Relaxed structures: InAs/In0.625Al0.375As0.8125Sb0.1875 on In0.81Al0.19As(001)

Each layer is strained to the substrate's lattice, and an alloy is one quasirandom cell.

Bulk In0.625Al0.375As0.8125Sb0.1875, strained in its (001) plane (6 Al, 13 As, 10 In and 3 Sb atoms), relaxed in r2SCAN+rVV10:
32
Lattice="8.4938 0 0 0 8.4938 0 0 0 12.0161" pbc="T T T"
In 4.177 8.482 0.687
In 0.107 0.071 0.806
Al 4.233 4.259 0.78
In 8.493 4.215 0.885
As 2.263 4.319 2.281
As 6.219 4.315 2.273
As 2.184 8.427 2.394
Sb 6.348 8.439 2.386
Al 2.262 6.339 3.732
In 2.183 2.16 3.827
Al 6.219 6.237 3.813
In 6.32 2.251 3.904
Sb 0.012 6.247 5.168
As 0.02 2.236 5.343
As 4.223 6.347 5.3
As 4.23 2.128 5.459
Al 4.233 4.245 6.711
Al 4.244 8.481 6.706
In 8.488 0.035 6.78
Al 0.012 4.183 6.804
As 2.154 4.216 8.055
As 6.339 4.215 8.06
As 2.259 0.024 8.169
As 6.227 0.024 8.172
In 2.249 6.32 9.6
In 6.239 6.332 9.622
In 2.174 2.176 9.718
In 6.318 2.159 9.743
As 0.016 2.16 11.245
Sb 0.01 6.368 11.18
As 4.23 6.237 11.305
As 4.229 2.253 11.352

A superlattice of the two layers (9 Al, 43 As, 39 In and 5 Sb atoms), relaxed in r2SCAN:
96
Lattice="8.4938 0 0 0 8.4938 0 0 0 36.5586" pbc="T T T"
In 8.491 0.022 0.779
In 4.217 4.298 0.812
In 4.247 8.431 0.76
In 0.03 4.212 0.877
As 6.353 4.256 2.347
As 2.127 8.476 2.324
As 6.363 8.478 2.322
As 2.142 4.256 2.406
In 2.145 2.097 3.89
In 6.349 2.115 3.871
In 2.118 6.389 3.917
In 6.376 6.373 3.895
As 4.252 2.115 5.449
As 8.489 2.117 5.407
As 4.253 6.375 5.441
As 8.488 6.374 5.448
In 8.492 0.009 6.975
In 0.001 4.235 6.969
In 4.248 4.248 6.982
In 4.251 8.489 6.99
As 2.12 0.001 8.52
As 6.376 0.001 8.52
As 2.119 4.247 8.524
As 6.376 4.247 8.523
In 2.122 2.121 10.065
In 6.375 2.119 10.059
In 2.12 6.375 10.069
In 6.378 6.377 10.064
As 4.253 2.118 11.595
As 8.492 2.109 11.609
As 4.253 6.383 11.605
As 8.492 6.391 11.619
In 4.266 4.244 13.124
In 8.481 4.245 13.124
In 0 0.009 13.191
In 4.249 0.01 13.157
As 2.126 4.241 14.627
As 2.142 0.018 14.724
As 6.355 0.018 14.731
As 6.375 4.24 14.684
In 2.132 2.176 16.233
In 2.148 6.331 16.189
In 6.35 6.358 16.233
In 6.363 2.149 16.278
As 0.022 6.358 17.707
As 0.022 2.156 17.799
As 4.226 2.258 17.825
As 4.229 6.26 17.789
In 4.171 0.004 19.193
In 0.104 8.463 19.249
In 0.005 4.303 19.332
Al 4.234 4.273 19.259
As 2.259 4.34 20.747
As 6.229 4.339 20.733
As 2.163 8.413 20.866
Sb 6.36 8.423 20.856
Al 2.267 6.34 22.21
In 2.161 2.164 22.273
In 6.338 2.257 22.344
Al 6.212 6.238 22.292
Sb 0.012 6.245 23.634
As 0.018 2.238 23.808
As 4.222 6.347 23.774
As 4.23 2.129 23.885
In 8.486 0.035 25.239
Al 4.232 4.235 25.16
Al 4.243 8.491 25.158
Al 0.012 4.183 25.265
As 2.157 4.212 26.506
As 6.335 4.211 26.509
As 2.262 0.025 26.621
As 6.222 0.026 26.625
In 2.252 6.316 28.049
In 6.231 6.328 28.069
In 2.174 2.174 28.169
In 6.314 2.16 28.192
Sb 0.007 6.369 29.622
As 0.013 2.158 29.685
As 4.229 2.257 29.802
As 4.228 6.228 29.76
In 4.181 8.481 31.141
In 0.103 0.075 31.263
In 8.492 4.212 31.336
Al 4.234 4.253 31.259
As 2.249 4.304 32.748
As 6.232 4.297 32.743
As 2.184 8.427 32.837
Sb 6.346 8.437 32.844
Al 2.241 6.34 34.167
In 2.169 2.143 34.298
Al 6.238 6.231 34.26
In 6.33 2.236 34.388
Sb 0.016 6.312 35.631
As 4.217 6.337 35.674
As 0.025 2.16 35.83
As 4.223 2.141 35.911
